Relaxed structures from a DFT study of Rh(cyclo[CH2CH2CHCHCH2CHCHCH]) adsorbed on Rh(111)

They can include metastable forms and reference structures, such as a clean host or a free molecule. Learned potentials proposed many of the starting structures, and made any amorphous part.

A slab (C8H11Rh65), relaxed in rev-vdW-DF2 with the first 32 atoms held:
84
Lattice="10.7803 0 0 -5.3901 9.336 0 0 0 25" pbc="T T F"
Rh 0 1.556 6
Rh 2.695 1.556 6
Rh 5.39 1.556 6
Rh 8.085 1.556 6
Rh -1.347 3.89 6
Rh 1.347 3.89 6
Rh 4.043 3.89 6
Rh 6.738 3.89 6
Rh -2.695 6.224 6
Rh 0 6.224 6
Rh 2.695 6.224 6
Rh 5.39 6.224 6
Rh -4.043 8.558 6
Rh -1.348 8.558 6
Rh 1.348 8.558 6
Rh 4.043 8.558 6
Rh 1.347 0.778 8.2
Rh 4.043 0.778 8.2
Rh 6.738 0.778 8.2
Rh 9.433 0.778 8.2
Rh 0 3.112 8.2
Rh 2.695 3.112 8.2
Rh 5.39 3.112 8.2
Rh 8.085 3.112 8.2
Rh -1.347 5.446 8.2
Rh 1.347 5.446 8.2
Rh 4.043 5.446 8.2
Rh 6.738 5.446 8.2
Rh -2.695 7.78 8.2
Rh 0 7.78 8.2
Rh 2.695 7.78 8.2
Rh 5.39 7.78 8.2
Rh 6.731 2.341 10.35
Rh 2.692 0.01 10.364
Rh 5.385 0.014 10.378
Rh 8.078 0.006 10.368
Rh 10.774 0.004 10.365
Rh -1.35 2.339 10.359
Rh 1.344 2.34 10.363
Rh 4.037 2.359 10.393
Rh 0.001 4.67 10.37
Rh 2.708 4.662 10.39
Rh 5.375 4.661 10.383
Rh 8.073 4.666 10.373
Rh -1.353 7.005 10.36
Rh 1.345 7.003 10.365
Rh 4.037 7.004 10.364
Rh 6.726 6.997 10.368
Rh 2.664 1.548 12.521
Rh 5.354 1.539 12.514
Rh -0.014 1.56 12.534
Rh 8.098 1.554 12.549
Rh -1.35 3.894 12.537
Rh 1.328 3.898 12.53
Rh 6.755 3.9 12.537
Rh -2.698 6.23 12.531
Rh -0.009 6.234 12.533
Rh 2.679 6.244 12.526
Rh 5.385 6.239 12.52
Rh -1.361 8.549 12.526
Rh -4.052 8.558 12.533
Rh 1.345 8.567 12.547
Rh 4.034 8.566 12.537
Rh 4.046 3.882 12.818
Rh 6.584 2.137 14.613
C 4.7 4.409 14.832
C 3.545 3.589 14.919
H 4.542 5.502 14.875
H 2.573 4.087 15.031
H 4.66 0.381 15.134
H 6.824 4.631 15.149
H 2.759 1.612 15.154
C 5.996 3.956 15.429
C 4.835 1.367 15.585
C 3.575 2.224 15.587
C 5.925 1.406 16.493
H 3.275 2.399 16.643
H 6.446 0.454 16.656
C 5.852 3.866 16.978
H 4.816 4.119 17.253
H 6.49 4.63 17.447
C 6.207 2.475 17.515
H 7.282 2.427 17.758
H 5.674 2.27 18.464

A slab (C8H11Rh65), relaxed in rev-vdW-DF2 with the first 32 atoms held:
84
Lattice="10.7803 0 0 -5.3901 9.336 0 0 0 25" pbc="T T F"
Rh 0 1.556 6
Rh 2.695 1.556 6
Rh 5.39 1.556 6
Rh 8.085 1.556 6
Rh -1.347 3.89 6
Rh 1.347 3.89 6
Rh 4.043 3.89 6
Rh 6.738 3.89 6
Rh -2.695 6.224 6
Rh 0 6.224 6
Rh 2.695 6.224 6
Rh 5.39 6.224 6
Rh -4.043 8.558 6
Rh -1.348 8.558 6
Rh 1.348 8.558 6
Rh 4.043 8.558 6
Rh 1.347 0.778 8.2
Rh 4.043 0.778 8.2
Rh 6.738 0.778 8.2
Rh 9.433 0.778 8.2
Rh 0 3.112 8.2
Rh 2.695 3.112 8.2
Rh 5.39 3.112 8.2
Rh 8.085 3.112 8.2
Rh -1.347 5.446 8.2
Rh 1.347 5.446 8.2
Rh 4.043 5.446 8.2
Rh 6.738 5.446 8.2
Rh -2.695 7.78 8.2
Rh 0 7.78 8.2
Rh 2.695 7.78 8.2
Rh 5.39 7.78 8.2
Rh 2.688 0.004 10.367
Rh 8.077 0.013 10.378
Rh 10.771 0.005 10.37
Rh 1.34 2.335 10.372
Rh 4.04 2.343 10.375
Rh 6.731 2.339 10.361
Rh 9.418 2.335 10.379
Rh -2.686 4.675 10.351
Rh -0.003 4.67 10.371
Rh 2.694 4.669 10.378
Rh 5.382 4.668 10.374
Rh -1.35 7.004 10.365
Rh 1.345 7.006 10.372
Rh 4.037 7.008 10.371
Rh 6.731 7.006 10.366
Rh -0.002 9.327 10.353
Rh 5.349 1.528 12.524
Rh -0.02 1.565 12.541
Rh 2.667 1.558 12.536
Rh -1.356 3.901 12.534
Rh 1.343 3.892 12.542
Rh 6.74 3.944 12.519
Rh -2.704 6.23 12.529
Rh -0.006 6.227 12.54
Rh 2.692 6.224 12.541
Rh 5.375 6.248 12.535
Rh -4.056 8.566 12.536
Rh -1.356 8.561 12.529
Rh 1.335 8.559 12.535
Rh 4.025 8.57 12.542
Rh 8.052 1.578 12.59
Rh 4.054 3.882 12.594
Rh 5.903 2.784 14.612
H 3.896 0.933 15.203
H 4.931 5.275 15.37
H 7.317 4.985 15.48
H 6.096 0.301 15.746
H 2.768 2.922 15.82
C 4.434 1.625 15.864
C 5.272 4.403 15.942
C 6.689 4.245 15.988
H 8.353 2.914 16.1
C 5.731 1.232 16.192
C 7.291 3.017 16.343
C 3.551 2.641 16.543
C 4.292 3.906 16.994
C 6.669 1.908 17.178
H 3.555 4.702 17.186
H 3.03 2.173 17.401
H 7.45 1.203 17.492
H 4.816 3.736 17.944
H 6.17 2.269 18.088

A slab (C8H11Rh65), relaxed in rev-vdW-DF2 with the first 32 atoms held:
84
Lattice="10.7803 0 0 -5.3901 9.336 0 0 0 25" pbc="T T F"
Rh 0 1.556 6
Rh 2.695 1.556 6
Rh 5.39 1.556 6
Rh 8.085 1.556 6
Rh -1.347 3.89 6
Rh 1.347 3.89 6
Rh 4.043 3.89 6
Rh 6.738 3.89 6
Rh -2.695 6.224 6
Rh 0 6.224 6
Rh 2.695 6.224 6
Rh 5.39 6.224 6
Rh -4.043 8.558 6
Rh -1.348 8.558 6
Rh 1.348 8.558 6
Rh 4.043 8.558 6
Rh 1.347 0.778 8.2
Rh 4.043 0.778 8.2
Rh 6.738 0.778 8.2
Rh 9.433 0.778 8.2
Rh 0 3.112 8.2
Rh 2.695 3.112 8.2
Rh 5.39 3.112 8.2
Rh 8.085 3.112 8.2
Rh -1.347 5.446 8.2
Rh 1.347 5.446 8.2
Rh 4.043 5.446 8.2
Rh 6.738 5.446 8.2
Rh -2.695 7.78 8.2
Rh 0 7.78 8.2
Rh 2.695 7.78 8.2
Rh 5.39 7.78 8.2
Rh 2.697 0.007 10.367
Rh 5.39 0.003 10.386
Rh 10.772 0.004 10.364
Rh 1.348 2.342 10.362
Rh 4.05 2.331 10.382
Rh 6.721 2.332 10.359
Rh 9.425 2.34 10.367
Rh -0.004 4.678 10.371
Rh 2.685 4.676 10.373
Rh 5.375 4.672 10.354
Rh 8.082 4.666 10.379
Rh -1.349 7.009 10.37
Rh 1.337 7.019 10.389
Rh 4.031 7.004 10.361
Rh 6.733 7.005 10.368
Rh 2.674 9.323 10.369
Rh 8.126 1.543 12.46
Rh 0.021 1.566 12.524
Rh 2.677 1.57 12.534
Rh 1.325 3.9 12.54
Rh 4.019 3.921 12.529
Rh 6.723 3.948 12.533
Rh -2.702 6.236 12.546
Rh -0.017 6.232 12.539
Rh 2.679 6.241 12.539
Rh 5.38 6.233 12.531
Rh 4.047 8.549 12.517
Rh -4.049 8.565 12.532
Rh -1.372 8.553 12.528
Rh 5.401 1.58 12.621
Rh -1.387 3.876 12.622
Rh 1.358 8.598 12.732
H 4.924 1.286 14.348
Rh 7.583 2.743 14.628
C 5.999 1.246 14.823
C 1.25 9.235 14.79
H 9.707 1.062 14.887
H 0.555 8.443 15.127
H 3.209 8.366 15.143
C 8.787 1.139 15.483
C 2.59 9.187 15.548
H 5.262 2.986 15.84
C 6.01 2.184 15.918
C 8.74 2.223 16.385
H -1.158 2.877 16.389
H 2.398 8.916 16.604
C 6.434 1.821 17.332
H 6.351 0.735 17.481
C 7.866 2.307 17.613
H 7.835 3.36 17.938
H 5.737 2.285 18.045
H 8.316 1.74 18.451

A slab (C8H11Rh65), relaxed in rev-vdW-DF2 with the first 32 atoms held:
84
Lattice="10.7803 0 0 -5.3901 9.336 0 0 0 25" pbc="T T F"
Rh 0 1.556 6
Rh 2.695 1.556 6
Rh 5.39 1.556 6
Rh 8.085 1.556 6
Rh -1.347 3.89 6
Rh 1.347 3.89 6
Rh 4.043 3.89 6
Rh 6.738 3.89 6
Rh -2.695 6.224 6
Rh 0 6.224 6
Rh 2.695 6.224 6
Rh 5.39 6.224 6
Rh -4.043 8.558 6
Rh -1.348 8.558 6
Rh 1.348 8.558 6
Rh 4.043 8.558 6
Rh 1.347 0.778 8.2
Rh 4.043 0.778 8.2
Rh 6.738 0.778 8.2
Rh 9.433 0.778 8.2
Rh 0 3.112 8.2
Rh 2.695 3.112 8.2
Rh 5.39 3.112 8.2
Rh 8.085 3.112 8.2
Rh -1.347 5.446 8.2
Rh 1.347 5.446 8.2
Rh 4.043 5.446 8.2
Rh 6.738 5.446 8.2
Rh -2.695 7.78 8.2
Rh 0 7.78 8.2
Rh 2.695 7.78 8.2
Rh 5.39 7.78 8.2
Rh 2.688 0.001 10.372
Rh 5.387 0.009 10.374
Rh 8.079 0.004 10.361
Rh 10.765 0.001 10.378
Rh -1.338 2.34 10.351
Rh 1.345 2.335 10.371
Rh 4.042 2.335 10.379
Rh 6.73 2.333 10.375
Rh -0.002 4.669 10.365
Rh 2.693 4.671 10.372
Rh 5.385 4.673 10.372
Rh 8.079 4.671 10.366
Rh -1.354 7.006 10.367
Rh 1.346 6.992 10.353
Rh 4.035 7.014 10.378
Rh 6.728 7.007 10.37
Rh -0.007 1.566 12.534
Rh 2.691 1.557 12.543
Rh 8.088 1.609 12.519
Rh -1.356 3.895 12.529
Rh 1.341 3.892 12.54
Rh 4.04 3.889 12.541
Rh 6.723 3.913 12.536
Rh -2.708 6.231 12.537
Rh -0.009 6.226 12.529
Rh 2.683 6.223 12.535
Rh 5.373 6.235 12.542
Rh 1.304 8.527 12.521
Rh -4.063 8.566 12.541
Rh -1.376 8.56 12.536
Rh 5.404 1.546 12.595
Rh 4.009 8.579 12.59
Rh 7.274 0.427 14.609
H -0.161 7.956 15.198
H 6.373 2.934 15.393
H 8.751 2.582 15.486
H 2.027 7.264 15.72
H 4.147 0.622 15.851
C 0.399 8.628 15.861
C 8.107 1.855 15.992
C 6.694 2.049 15.956
H 9.737 0.48 16.081
C 1.687 8.199 16.177
C 8.68 0.608 16.333
C 4.937 0.321 16.559
C 5.708 1.569 17.009
H 4.99 2.379 17.209
C 2.646 8.844 17.163
H -0.97 9.193 17.422
H 3.412 8.118 17.467
H 6.234 1.382 17.956
H 2.161 9.21 18.078

A slab (C8H11Rh65), relaxed in rev-vdW-DF2 with the first 32 atoms held:
84
Lattice="10.7803 0 0 -5.3901 9.336 0 0 0 25" pbc="T T F"
Rh 0 1.556 6
Rh 2.695 1.556 6
Rh 5.39 1.556 6
Rh 8.085 1.556 6
Rh -1.347 3.89 6
Rh 1.347 3.89 6
Rh 4.043 3.89 6
Rh 6.738 3.89 6
Rh -2.695 6.224 6
Rh 0 6.224 6
Rh 2.695 6.224 6
Rh 5.39 6.224 6
Rh -4.043 8.558 6
Rh -1.348 8.558 6
Rh 1.348 8.558 6
Rh 4.043 8.558 6
Rh 1.347 0.778 8.2
Rh 4.043 0.778 8.2
Rh 6.738 0.778 8.2
Rh 9.433 0.778 8.2
Rh 0 3.112 8.2
Rh 2.695 3.112 8.2
Rh 5.39 3.112 8.2
Rh 8.085 3.112 8.2
Rh -1.347 5.446 8.2
Rh 1.347 5.446 8.2
Rh 4.043 5.446 8.2
Rh 6.738 5.446 8.2
Rh -2.695 7.78 8.2
Rh 0 7.78 8.2
Rh 2.695 7.78 8.2
Rh 5.39 7.78 8.2
Rh 1.339 6.993 10.35
Rh -0.003 0.003 10.373
Rh 2.701 0 10.378
Rh 5.386 0.003 10.362
Rh 8.078 0.007 10.376
Rh 1.342 2.334 10.37
Rh 4.025 2.339 10.35
Rh 6.735 2.332 10.379
Rh 9.424 2.334 10.377
Rh -0.009 4.673 10.371
Rh 2.686 4.67 10.367
Rh 5.386 4.671 10.367
Rh 8.08 4.674 10.371
Rh -4.045 7.007 10.37
Rh -1.35 7.016 10.382
Rh 4.038 7.006 10.367
Rh -0.013 1.559 12.542
Rh 2.681 1.57 12.531
Rh 5.368 1.621 12.519
Rh -1.359 3.888 12.539
Rh 1.335 3.894 12.538
Rh 4.032 3.901 12.531
Rh 6.735 3.908 12.542
Rh -2.695 6.237 12.542
Rh -0.005 6.221 12.533
Rh 2.69 6.222 12.531
Rh 5.389 6.231 12.535
Rh 1.386 8.525 12.517
Rh -4.036 8.564 12.54
Rh 4.053 8.561 12.54
Rh 8.053 1.545 12.585
Rh -1.33 8.579 12.596
Rh 5.954 0.299 14.6
H 1.226 6.982 15.186
H 3.309 0.637 15.372
H 4.702 2.594 15.48
H 2.84 8.609 15.718
H -1.055 6.941 15.824
C 0.881 7.787 15.849
C 4.239 0.519 15.94
C 5.056 1.688 15.984
H 7.021 2.513 16.087
C 1.85 8.737 16.17
C 6.425 1.628 16.329
C -0.427 7.499 16.539
C -1.181 8.756 16.992
C 7.105 0.548 17.156
H -2.231 8.491 17.189
H -0.257 6.821 17.398
H 8.102 0.895 17.462
H -0.775 9.134 17.94
H 6.557 0.285 18.071
